Relaxed point defects in ZrCuAs2 (P4/nmm)

Each is one defect in a periodic cell, named by the atoms that it adds and removes. Nearby atoms may have rearranged, and its site needn't be the most stable one. Unless it was free, the lattice is the bulk crystal's, which may come from another functional.

One interstitial He atom (As8Cu4HeZr4), relaxed in r2SCAN with the lattice free:
17
Lattice="3.8038 -3.8041 0.001 3.8066 -7.6055 -9.7228 15.2203 -15.2117 -19.4477" pbc="T T T"
Zr 18.12 -20.009 -22.35
As 16.216 -18.112 -21.068
He 14.307 -16.219 -20.422
As 14.31 -16.213 -17.743
Zr 12.408 -14.31 -16.646
As 10.508 -14.287 -14.569
As 14.311 -14.329 -14.568
As 8.627 -12.406 -14.569
As 12.388 -12.406 -14.569
Zr 10.509 -12.405 -12.39
As 8.602 -10.508 -11.346
Cu 10.499 -10.642 -9.558
Cu 6.701 -10.382 -9.556
Cu 4.927 -8.61 -9.556
Cu 8.47 -8.607 -9.556
As 6.7 -8.606 -7.832
Zr 4.797 -6.705 -6.923
